Relaxed structures: Pm-3m NbIr3(111) on Cmcm CaAg(010)

3 cells of NbIr3(111) on 4 of CaAg(010), with [11-2] along [20-1]; the film is strained by −1.4% and −3.5% in the plane and +1.2% along its normal. The learned potential PET-MAD placed the film on the substrate, for up to three pairs of terminations. DFT then relaxed up to 6 Å on each side of the interface, with the rest of the substrate held and the rest of the film rigid, and the same atoms of each slab alone.

The interface (24 Ag, 24 Ca, 54 Ir and 18 Nb atoms), relaxed in r2SCAN+rVV10:
120
Lattice="7.9589 4.6953 0 -7.9589 4.6953 0 0 0 40.96" pbc="T T F"
Ca 0.002 1.175 6.553
Ca -3.978 5.87 6.553
Ca 0.002 5.87 6.553
Ca 3.981 5.87 6.553
Ag -5.971 3.523 7.327
Ag -1.992 3.523 7.327
Ag 1.988 3.523 7.327
Ag 5.967 3.523 7.327
Ag -1.99 1.174 8.945
Ag 1.99 1.174 8.945
Ag -1.99 5.869 8.945
Ag 1.99 5.869 8.945
Ca -3.983 3.521 9.709
Ca -0.003 3.521 9.709
Ca 3.976 3.521 9.709
Ca -0.003 8.216 9.709
Ca -1.99 1.174 12.116
Ca 1.99 1.174 12.116
Ca -1.99 5.869 12.116
Ca 1.99 5.869 12.116
Ag -3.979 3.522 12.892
Ag 0 3.522 12.892
Ag 3.979 3.522 12.892
Ag 0 8.217 12.892
Ag 0 1.174 14.54
Ag -3.979 5.869 14.54
Ag 0 5.869 14.54
Ag 3.979 5.869 14.54
Ca -5.969 3.521 15.316
Ca -1.99 3.522 15.316
Ca 1.99 3.522 15.316
Ca 5.969 3.522 15.316
Ca 0.003 5.829 17.727
Ca 0.002 1.229 17.812
Ca -3.988 5.881 17.8
Ca 3.99 5.882 17.801
Ag -1.961 8.221 18.348
Ag 1.964 8.222 18.35
Ag -2.03 3.537 18.506
Ag 2.035 3.537 18.504
Ag -1.914 5.885 20.453
Ag 1.917 5.885 20.466
Ag -1.921 1.317 20.597
Ag 1.927 1.312 20.599
Ca 0.001 8.168 20.573
Ca -4.165 3.563 20.682
Ca 0.006 3.572 20.717
Ca 4.168 3.562 20.678
Ir -1.333 2.729 23.147
Ir 1.374 2.731 23.143
Ir -5.265 5.09 23.147
Ir 0.021 5.116 23.147
Ir 5.306 5.089 23.146
Ir -1.328 7.441 23.128
Ir 1.369 7.442 23.122
Nb 0.021 0.425 23.229
Nb -2.615 5.098 23.218
Nb 2.657 5.099 23.22
Ir -3.936 2.711 23.261
Ir 3.979 2.712 23.262
Nb 0.021 6.648 25.288
Nb -2.628 1.938 25.36
Ir 0.021 1.94 25.414
Nb 2.67 1.939 25.359
Ir -6.617 4.285 25.413
Ir -3.959 4.293 25.437
Ir -1.305 4.286 25.423
Ir 1.346 4.286 25.423
Ir 4 4.293 25.437
Ir 6.659 4.285 25.413
Ir 2.66 6.632 25.45
Ir -2.619 6.632 25.451
Ir -1.307 1.146 27.683
Ir 1.349 1.146 27.683
Nb -5.287 3.495 27.728
Ir -2.631 3.49 27.679
Nb 0.021 3.494 27.726
Ir 2.673 3.49 27.679
Nb 5.329 3.495 27.728
Ir -3.962 5.844 27.688
Ir -1.299 5.842 27.687
Ir 1.341 5.842 27.687
Ir 4.003 5.844 27.688
Ir 0.021 8.186 27.673
Nb 0.021 0.35 29.957
Ir -3.959 2.699 29.959
Ir -1.306 2.697 29.959
Ir 1.347 2.699 29.959
Ir 4 2.697 29.959
Ir -5.286 5.046 29.958
Nb -2.632 5.046 29.957
Ir 0.02 5.046 29.958
Nb 2.674 5.046 29.957
Ir 5.326 5.046 29.958
Ir -1.306 7.395 29.959
Ir 1.347 7.393 29.959
Ir 0.021 1.909 32.225
Ir -6.61 4.253 32.223
Ir -3.959 4.253 32.225
Ir -1.304 4.253 32.223
Ir 1.347 4.253 32.225
Ir 4.002 4.253 32.223
Ir 6.653 4.253 32.225
Ir -2.632 6.605 32.225
Ir 2.674 6.605 32.225
Nb -2.631 1.902 32.273
Nb 2.675 1.902 32.273
Nb 0.022 6.597 32.273
Ir -1.322 1.118 34.429
Ir 1.372 1.117 34.428
Ir -2.629 3.425 34.426
Ir 2.677 3.425 34.426
Ir -3.975 5.814 34.429
Ir -1.281 5.813 34.428
Ir 1.331 5.814 34.429
Ir 4.025 5.813 34.428
Ir 0.024 8.12 34.426
Nb -5.28 3.457 34.465
Nb 0.025 3.457 34.465
Nb 5.331 3.457 34.465

The strained slab of Pm-3m NbIr3(111) alone (54 Ir and 18 Nb atoms), relaxed in r2SCAN+rVV10:
72
Lattice="7.9589 4.6953 0 -7.9589 4.6953 0 0 0 25.6" pbc="T T F"
Nb 0.021 0.407 7.151
Ir -3.937 2.746 7.16
Ir -1.326 2.746 7.16
Ir 1.369 2.746 7.16
Ir 3.98 2.746 7.16
Ir -5.285 5.136 7.168
Nb -2.632 5.103 7.151
Ir 0.021 5.136 7.168
Nb 2.674 5.103 7.151
Ir 5.327 5.136 7.168
Ir -1.284 7.441 7.16
Ir 1.327 7.441 7.16
Nb -2.632 1.962 9.3
Nb 2.674 1.962 9.3
Nb 0.021 6.657 9.3
Ir 0.021 1.954 9.405
Ir -6.612 4.303 9.39
Ir -3.958 4.303 9.39
Ir -1.306 4.303 9.39
Ir 1.348 4.303 9.39
Ir 4 4.303 9.39
Ir 6.654 4.303 9.39
Ir -2.632 6.649 9.405
Ir 2.674 6.649 9.405
Ir -1.308 1.162 11.645
Ir 1.35 1.163 11.645
Ir -2.632 3.511 11.647
Ir 2.674 3.511 11.647
Ir -3.961 5.858 11.645
Ir -1.303 5.858 11.645
Ir 1.345 5.858 11.645
Ir 4.003 5.858 11.645
Ir 0.021 8.206 11.647
Nb -5.285 3.509 11.675
Nb 0.021 3.509 11.675
Nb 5.327 3.509 11.675
Nb 0.021 0.366 13.921
Ir -3.958 2.715 13.922
Ir -1.305 2.713 13.922
Ir 1.347 2.715 13.922
Ir 4.001 2.713 13.922
Ir -5.286 5.061 13.921
Nb -2.632 5.061 13.921
Ir 0.02 5.061 13.921
Nb 2.674 5.061 13.921
Ir 5.326 5.061 13.921
Ir -1.306 7.41 13.922
Ir 1.348 7.408 13.922
Nb -2.631 1.917 16.236
Ir 0.021 1.925 16.188
Nb 2.675 1.917 16.236
Ir -6.61 4.268 16.186
Ir -3.959 4.268 16.188
Ir -1.304 4.268 16.186
Ir 1.347 4.268 16.188
Ir 4.002 4.268 16.186
Ir 6.653 4.268 16.188
Ir -2.632 6.62 16.188
Nb 0.022 6.612 16.236
Ir 2.674 6.62 16.188
Ir -1.322 1.134 18.392
Ir 1.372 1.133 18.391
Ir -2.629 3.44 18.389
Ir 2.677 3.44 18.389
Nb -5.28 3.472 18.428
Nb 0.026 3.472 18.428
Nb 5.332 3.472 18.428
Ir -3.975 5.829 18.392
Ir -1.281 5.828 18.391
Ir 1.331 5.829 18.392
Ir 4.025 5.828 18.391
Ir 0.024 8.135 18.389
